Relaxed structures from a DFT study of Be on In's site at the In core of the 30° Shockley partial in InP (F-43m)

They can include metastable forms and reference structures, such as a clean host or a free molecule. Learned potentials proposed many of the starting structures, and made any amorphous part.

The defect in the dipole's cell (BeIn287P288, charge +3), relaxed in r2SCAN:
576
Lattice="22.3452 -20.4671 0.9988 21.172 20.4671 -0.9253 0 0 16.707" pbc="T T T"
P 13.005 9.786 -0.398
P 27.515 9.789 -0.25
In 15.428 10.642 -0.285
In 29.915 10.636 -0.343
P 15.45 13.217 -0.282
P 17.895 6.394 -0.22
P 25.146 6.38 -0.177
In 20.311 7.233 -0.181
In 27.541 7.242 -0.235
P 20.282 9.789 -0.209
In 22.695 10.634 -0.2
P 22.696 13.19 -0.174
In 17.881 14.05 -0.194
In 25.103 14.04 -0.205
P 22.814 2.971 -0.084
In 17.97 3.841 -0.142
In 25.208 3.828 -0.104
P 17.942 16.616 -0.12
P 25.124 16.594 -0.13
In 20.375 17.476 -0.086
In 15.866 0.445 0.044
P 13.526 -0.477 0.142
P 20.564 -0.424 0.059
P 27.855 -0.44 0.068
In 22.97 0.42 0.057
P 18.307 -3.823 0.209
P 25.594 -3.834 0.222
In 20.713 -2.976 0.182
In 13.552 -3.031 0.291
In 28.01 -2.996 0.267
P 30.526 -7.236 0.407
P 32.969 -3.757 0.397
In 11.179 -6.561 0.476
In 32.941 -6.355 0.499
P 11.229 -4.048 0.489
P 8.743 -7.291 0.614
In 6.344 -3.008 0.729
In 35.414 -3.012 0.793
P 6.38 -0.445 0.86
In 4.046 0.468 0.973
P 35.696 -0.441 1.113
P 42.881 -0.426 1.056
In 40.48 0.439 1.09
P 4.402 3.001 1.23
In 6.857 3.828 1.298
In 35.98 3.945 1.45
P 6.919 6.385 1.419
P 35.981 6.473 1.53
P 9.97 -0.636 1.627
In 33.543 0.674 1.614
In 9.358 7.193 1.621
P 11.893 2.92 1.719
P 33.563 3.157 1.696
In 31.156 7.272 1.702
P 31.144 9.814 1.728
In 11.792 10.651 1.673
P 14.245 6.382 1.771
P 28.766 6.406 1.848
P 16.648 9.797 1.815
In 26.308 10.637 1.845
In 14.304 3.824 1.852
In 28.795 3.862 1.91
P 21.526 6.383 1.917
In 16.666 7.234 1.855
In 23.933 7.232 1.91
P 23.903 9.786 1.887
In 19.07 10.637 1.875
P 19.085 13.199 1.896
P 26.304 13.189 1.871
In 21.503 14.049 1.92
P 19.189 2.981 1.969
P 26.427 2.971 1.991
In 21.597 3.829 1.993
P 21.554 16.609 1.998
In 23.971 17.471 1.982
P 24.215 -0.436 2.148
In 12.243 0.409 2.143
In 26.61 0.424 2.134
In 21.934 -16.613 2.219
P 16.963 -0.421 2.193
P 31.391 -0.434 2.166
In 19.364 0.433 2.152
P 19.513 -17.477 2.252
P 22.003 -14.057 2.317
In 24.424 -13.208 2.331
In 22.004 -6.383 2.344
P 21.943 -3.828 2.275
In 17.11 -2.973 2.302
In 24.354 -2.99 2.292
In 17.222 -13.163 2.373
P 17.209 -10.619 2.413
P 24.446 -10.648 2.369
In 19.622 -9.777 2.367
In 26.868 -9.809 2.421
P 19.592 -7.225 2.356
P 26.863 -7.244 2.397
In 14.758 -6.394 2.44
P 14.716 -3.841 2.405
P 29.254 -3.835 2.388
In 31.679 -3.001 2.446
In 29.284 -6.408 2.477
In 9.961 -3.1 2.471
P 31.724 -10.694 2.569
In 12.378 -9.805 2.554
P 12.361 -7.262 2.601
P 34.158 -7.231 2.612
In 7.535 -6.438 2.71
In 36.592 -6.419 2.81
P 7.558 -3.887 2.768
In 7.811 0.426 2.795
P 36.646 -3.843 2.884
In 39.093 -3.01 2.978
P 2.942 -0.436 3.075
In 0.553 0.439 3.112
P 39.29 -0.445 3.185
In 36.947 0.492 3.216
P 8.131 2.925 3.372
P 37.106 3.026 3.524
In 34.787 7.292 3.641
In 10.591 3.718 3.746
P 10.582 6.303 3.732
In 32.324 3.964 3.801
P 32.37 6.483 3.797
In 12.999 7.203 3.841
P 13.004 9.78 3.78
In 29.931 10.656 3.825
In 27.549 7.252 3.939
P 27.528 9.801 3.924
In 15.428 10.628 3.899
P 15.453 13.199 3.91
P 15.531 2.973 3.978
P 29.999 3.007 4.013
In 17.955 3.825 4.04
P 17.887 6.384 3.958
P 25.155 6.385 3.998
In 20.305 7.23 3.997
P 20.282 9.79 3.968
In 22.696 10.64 3.977
P 22.708 13.2 4.002
In 17.88 14.038 3.988
In 25.12 14.057 3.972
P 25.18 16.618 4.046
P 22.824 2.974 4.09
In 25.215 3.834 4.072
P 17.937 16.602 4.068
In 20.364 17.463 4.097
P 20.608 -0.429 4.229
In 15.672 0.429 4.244
In 23.001 0.425 4.226
In 30.144 0.475 4.227
P 23.119 -17.474 4.305
In 25.547 -16.615 4.323
P 27.798 -0.454 4.261
In 18.354 -16.591 4.356
P 25.623 -14.058 4.424
In 20.813 -13.19 4.413
P 23.215 -7.234 4.44
In 18.386 -6.383 4.447
P 18.329 -3.83 4.384
P 25.579 -3.841 4.4
In 20.73 -2.981 4.358
P 13.23 -0.431 4.368
P 18.396 -14.04 4.451
In 28.051 -13.22 4.498
P 28.085 -10.655 4.521
P 20.819 -10.635 4.454
In 16.01 -9.782 4.513
In 23.235 -9.792 4.454
P 15.981 -7.236 4.512
In 25.633 -6.403 4.474
In 13.48 -2.981 4.472
In 27.995 -3.011 4.451
P 13.606 -10.643 4.609
In 30.513 -9.822 4.639
P 30.523 -7.242 4.585
P 32.969 -3.773 4.588
In 11.117 -6.351 4.662
In 32.943 -6.374 4.681
P 11.061 -3.763 4.681
P 8.739 -7.262 4.788
In 6.429 -3.002 4.898
In 35.418 -3.018 4.97
P 6.712 -0.44 4.987
In 4.264 0.426 5.119
P 42.857 -0.442 5.25
P 35.695 -0.438 5.284
In 40.485 0.445 5.297
P 4.434 2.979 5.396
In 6.878 3.809 5.455
In 35.99 3.953 5.641
P 6.928 6.372 5.582
P 35.984 6.478 5.722
In 33.548 0.683 5.83
In 9.361 7.192 5.79
P 11.843 2.886 5.926
P 33.569 3.165 5.889
In 31.144 7.299 5.899
P 31.14 9.834 5.907
In 11.792 10.648 5.851
In 14.275 3.794 6.04
P 14.231 6.359 5.952
P 28.762 6.409 6.028
In 16.655 7.221 6.035
P 16.644 9.787 5.999
In 26.308 10.631 6.02
P 19.196 2.981 6.142
In 28.787 3.866 6.1
P 21.529 6.381 6.091
In 23.936 7.229 6.085
P 23.903 9.782 6.062
In 19.067 10.631 6.054
P 19.085 13.195 6.078
P 26.299 13.181 6.051
In 21.504 14.048 6.096
In 23.974 17.48 6.144
P 26.421 2.97 6.172
In 21.603 3.828 6.167
P 21.559 16.608 6.173
P 16.985 -0.429 6.292
P 24.193 -0.44 6.342
In 19.381 0.432 6.29
In 26.579 0.422 6.336
P 19.513 -17.472 6.435
In 21.933 -16.607 6.402
P 31.395 -0.435 6.358
P 22.001 -14.052 6.496
In 24.419 -13.198 6.51
P 24.444 -10.641 6.546
In 19.622 -9.776 6.549
P 19.589 -7.224 6.541
In 22.001 -6.386 6.526
P 14.717 -3.848 6.532
P 21.938 -3.83 6.461
In 17.111 -2.98 6.459
In 24.348 -2.994 6.474
In 17.227 -13.161 6.555
P 17.209 -10.617 6.599
In 26.867 -9.808 6.602
P 26.861 -7.244 6.575
In 14.764 -6.399 6.598
P 29.249 -3.838 6.567
In 31.673 -3.009 6.632
In 12.107 0.402 6.564
P 31.725 -10.697 6.745
In 12.38 -9.807 6.689
P 12.365 -7.266 6.689
In 29.283 -6.412 6.656
P 34.158 -7.236 6.795
In 7.531 -6.456 6.9
In 9.927 -3.1 6.91
In 36.591 -6.418 6.993
P 7.529 -3.909 6.988
P 36.641 -3.841 7.067
In 39.09 -3.013 7.163
P 2.968 -0.424 7.176
In 7.673 0.442 7.219
In 0.571 0.439 7.256
P 39.283 -0.449 7.375
In 36.939 0.487 7.419
P 8.087 2.961 7.572
P 9.929 -0.627 7.734
P 37.108 3.02 7.707
In 34.78 7.323 7.827
In 10.559 3.738 7.942
P 10.573 6.318 7.911
In 32.328 3.97 8.004
P 32.369 6.49 7.978
In 12.996 7.207 8.019
P 13.005 9.784 7.958
In 29.918 10.632 8.017
P 17.895 6.393 8.134
In 27.543 7.242 8.124
P 20.283 9.788 8.145
P 27.516 9.788 8.104
In 15.427 10.639 8.079
P 15.45 13.213 8.097
In 25.104 14.039 8.148
P 15.56 2.978 8.151
P 30.002 3.009 8.192
In 17.971 3.84 8.212
P 25.148 6.378 8.178
In 20.312 7.232 8.172
In 22.696 10.633 8.152
P 22.697 13.189 8.179
In 17.882 14.045 8.168
P 25.125 16.593 8.224
P 22.817 2.97 8.271
In 25.21 3.827 8.257
P 17.942 16.611 8.252
In 20.374 17.474 8.276
P 27.802 -0.453 8.44
P 20.568 -0.423 8.416
In 15.867 0.445 8.397
In 22.975 0.42 8.421
In 30.146 0.477 8.427
P 23.127 -17.475 8.479
In 18.355 -16.594 8.542
In 25.557 -16.617 8.485
In 20.715 -2.975 8.538
P 13.527 -0.477 8.495
P 25.627 -14.06 8.592
P 18.398 -14.044 8.631
In 20.813 -13.192 8.594
P 20.822 -10.637 8.632
In 23.237 -9.793 8.635
P 23.218 -7.236 8.618
In 18.374 -6.375 8.627
P 18.308 -3.821 8.564
P 25.58 -3.841 8.578
In 13.553 -3.031 8.645
In 27.994 -3.01 8.633
In 28.058 -13.232 8.667
P 28.086 -10.664 8.697
In 15.997 -9.77 8.693
P 15.964 -7.221 8.694
In 25.634 -6.402 8.653
P 13.582 -10.603 8.789
In 30.513 -9.827 8.817
P 30.521 -7.246 8.763
In 11.18 -6.561 8.831
P 11.229 -4.048 8.842
P 32.965 -3.775 8.767
In 32.94 -6.374 8.861
P 8.745 -7.294 8.969
In 6.345 -3.01 9.081
In 35.413 -3.013 9.157
P 6.381 -0.447 9.214
In 4.047 0.467 9.329
P 42.885 -0.429 9.428
P 35.686 -0.44 9.476
In 40.486 0.438 9.492
P 4.402 3 9.585
In 6.857 3.827 9.652
In 35.986 3.941 9.825
P 6.919 6.384 9.774
P 35.983 6.471 9.891
P 9.97 -0.636 9.979
In 9.358 7.193 9.976
In 11.792 10.652 10.029
In 33.545 0.676 10.053
P 11.893 2.92 10.073
P 33.568 3.16 10.079
P 14.245 6.382 10.125
In 31.154 7.277 10.099
P 31.143 9.818 10.095
In 14.304 3.824 10.205
P 28.765 6.405 10.208
In 16.667 7.232 10.21
P 16.65 9.794 10.174
P 23.904 9.785 10.24
In 19.072 10.635 10.231
In 26.309 10.637 10.2
P 26.305 13.189 10.223
P 19.189 2.981 10.323
In 21.598 3.828 10.348
In 28.798 3.862 10.289
P 21.526 6.382 10.27
In 23.933 7.231 10.264
P 19.088 13.197 10.255
In 21.505 14.047 10.275
In 23.972 17.47 10.337
P 26.429 2.969 10.352
P 21.557 16.606 10.355
P 16.963 -0.421 10.547
P 24.22 -0.435 10.518
P 31.384 -0.435 10.543
In 12.243 0.409 10.496
In 19.364 0.432 10.508
In 26.617 0.423 10.534
P 19.515 -17.476 10.62
In 21.936 -16.613 10.579
P 21.943 -3.827 10.631
P 22.003 -14.057 10.675
In 17.223 -13.163 10.731
In 24.424 -13.208 10.687
P 24.445 -10.648 10.725
In 19.622 -9.776 10.722
P 19.592 -7.224 10.711
In 22.004 -6.383 10.7
P 29.246 -3.837 10.746
In 17.11 -2.973 10.657
In 24.354 -2.989 10.653
P 17.21 -10.619 10.768
In 26.867 -9.81 10.776
P 26.86 -7.245 10.752
In 14.758 -6.394 10.796
In 29.28 -6.408 10.833
P 14.716 -3.84 10.76
In 9.962 -3.1 10.824
In 31.668 -3.003 10.812
P 31.724 -10.694 10.926
In 12.379 -9.804 10.914
P 12.361 -7.261 10.956
P 34.157 -7.231 10.975
In 7.536 -6.438 11.064
P 7.559 -3.887 11.121
In 7.813 0.427 11.147
In 36.581 -6.39 11.179
P 36.618 -3.81 11.272
In 39.073 -3.002 11.34
P 2.946 -0.437 11.432
In 0.558 0.439 11.477
P 39.229 -0.437 11.559
In 36.861 0.48 11.669
P 8.132 2.925 11.725
P 37.1 3.021 11.898
In 34.781 7.283 12.006
In 10.592 3.719 12.1
P 10.583 6.304 12.086
P 13.005 9.782 12.135
In 32.367 3.905 12.246
P 32.379 6.438 12.169
In 13 7.204 12.195
In 29.928 10.661 12.188
P 15.53 2.973 12.331
P 17.888 6.381 12.312
In 27.547 7.253 12.299
P 20.284 9.788 12.322
P 27.526 9.802 12.28
In 15.427 10.636 12.252
In 22.698 10.639 12.33
P 15.452 13.207 12.262
In 17.88 14.044 12.342
In 25.122 14.057 12.325
P 22.823 2.974 12.445
P 30.012 3 12.373
In 17.954 3.823 12.393
In 25.215 3.834 12.431
P 25.153 6.385 12.353
In 20.305 7.229 12.351
P 22.711 13.199 12.355
P 17.932 16.608 12.421
P 25.183 16.617 12.399
In 20.36 17.464 12.45
P 20.605 -0.43 12.586
P 27.869 -0.433 12.637
In 15.669 0.429 12.597
In 22.998 0.425 12.589
P 23.123 -17.474 12.663
In 18.343 -16.594 12.721
In 25.549 -16.613 12.678
P 18.328 -3.832 12.739
In 20.73 -2.982 12.714
P 13.228 -0.431 12.722
In 30.252 0.477 12.682
P 25.625 -14.056 12.779
P 18.394 -14.043 12.808
In 20.809 -13.19 12.77
P 20.819 -10.634 12.809
In 23.236 -9.789 12.81
P 23.22 -7.23 12.795
In 18.385 -6.385 12.802
In 25.639 -6.394 12.831
P 25.591 -3.832 12.756
In 13.48 -2.98 12.826
In 28.007 -2.99 12.818
In 28.052 -13.216 12.853
P 28.086 -10.652 12.876
In 16.008 -9.787 12.87
P 15.981 -7.24 12.867
P 30.524 -7.237 12.938
P 32.96 -3.766 12.94
P 13.606 -10.651 12.965
In 30.513 -9.816 12.994
In 32.939 -6.355 13.037
In 11.116 -6.35 13.017
P 11.06 -3.762 13.035
P 8.738 -7.257 13.145
In 6.431 -3.001 13.251
In 35.367 -2.877 13.331
P 6.718 -0.44 13.34
In 4.271 0.427 13.473
P 42.842 -0.44 13.604
P 35.369 -0.289 13.644
In 40.463 0.441 13.653
P 4.438 2.981 13.75
In 6.881 3.811 13.809
P 6.93 6.375 13.936
In 35.897 3.891 14.002
P 35.963 6.43 14.077
In 9.363 7.196 14.144
Be 33.545 0.726 14.184
P 33.574 2.859 14.238
In 11.794 10.658 14.203
P 11.843 2.886 14.28
P 14.231 6.36 14.306
In 31.151 7.289 14.253
P 16.646 9.786 14.348
P 31.14 9.827 14.261
In 14.276 3.794 14.394
P 21.527 6.382 14.445
P 28.763 6.408 14.381
In 16.656 7.221 14.386
In 23.933 7.23 14.439
P 23.902 9.783 14.416
In 19.068 10.632 14.406
In 26.306 10.632 14.374
P 19.088 13.195 14.428
P 26.298 13.182 14.406
In 21.505 14.048 14.448
P 19.194 2.981 14.496
P 26.424 2.969 14.526
In 21.601 3.829 14.52
In 28.794 3.863 14.451
P 21.561 16.608 14.522
In 23.976 17.48 14.495
P 16.981 -0.43 14.645
In 19.376 0.432 14.643
P 24.205 -0.437 14.696
P 31.71 -0.281 14.711
In 26.598 0.42 14.686
P 19.514 -17.475 14.791
In 21.931 -16.604 14.756
P 21.941 -3.831 14.816
In 17.109 -2.981 14.813
In 24.352 -2.991 14.828
P 22.003 -14.049 14.85
In 17.203 -13.186 14.909
In 24.422 -13.191 14.864
P 24.452 -10.633 14.9
In 19.614 -9.785 14.903
P 19.588 -7.231 14.895
P 26.882 -7.223 14.928
In 22 -6.387 14.88
P 14.716 -3.849 14.885
P 29.3 -3.789 14.919
In 12.107 0.403 14.918
P 17.201 -10.636 14.953
In 12.378 -9.81 15.043
In 26.876 -9.791 14.955
P 12.364 -7.268 15.043
In 14.763 -6.401 14.952
In 29.305 -6.37 15.007
In 31.712 -2.866 14.966
P 31.728 -10.692 15.098
P 34.158 -7.227 15.145
In 7.529 -6.451 15.255
In 36.582 -6.382 15.329
P 7.528 -3.906 15.342
In 9.927 -3.099 15.264
P 36.624 -3.801 15.389
In 39.076 -2.991 15.507
P 2.971 -0.424 15.525
In 0.574 0.44 15.599
In 7.675 0.443 15.573
P 39.207 -0.426 15.707
In 36.824 0.485 15.685
P 8.088 2.962 15.926
P 9.93 -0.627 16.09
P 37.096 3.009 16.053
In 34.77 7.313 16.167
In 10.56 3.739 16.296
In 32.369 3.896 16.255
P 10.575 6.319 16.264
P 32.379 6.435 16.31
In 12.996 7.209 16.371
P 15.559 2.978 16.505
P 30.014 3.012 16.538
In 30.222 0.475 16.679
P 23.13 -17.474 16.829
In 25.559 -16.615 16.837
In 18.336 -16.599 16.887
P 25.629 -14.057 16.944
In 20.808 -13.192 16.945
P 18.394 -14.048 16.983
In 28.06 -13.227 17.019
P 28.09 -10.659 17.049
P 20.822 -10.637 16.985
In 15.994 -9.777 17.044
In 23.238 -9.791 16.987
P 15.962 -7.226 17.046
P 23.224 -7.233 16.971
In 18.372 -6.378 16.979
In 25.641 -6.395 17.003
P 13.58 -10.611 17.14
In 30.515 -9.818 17.167
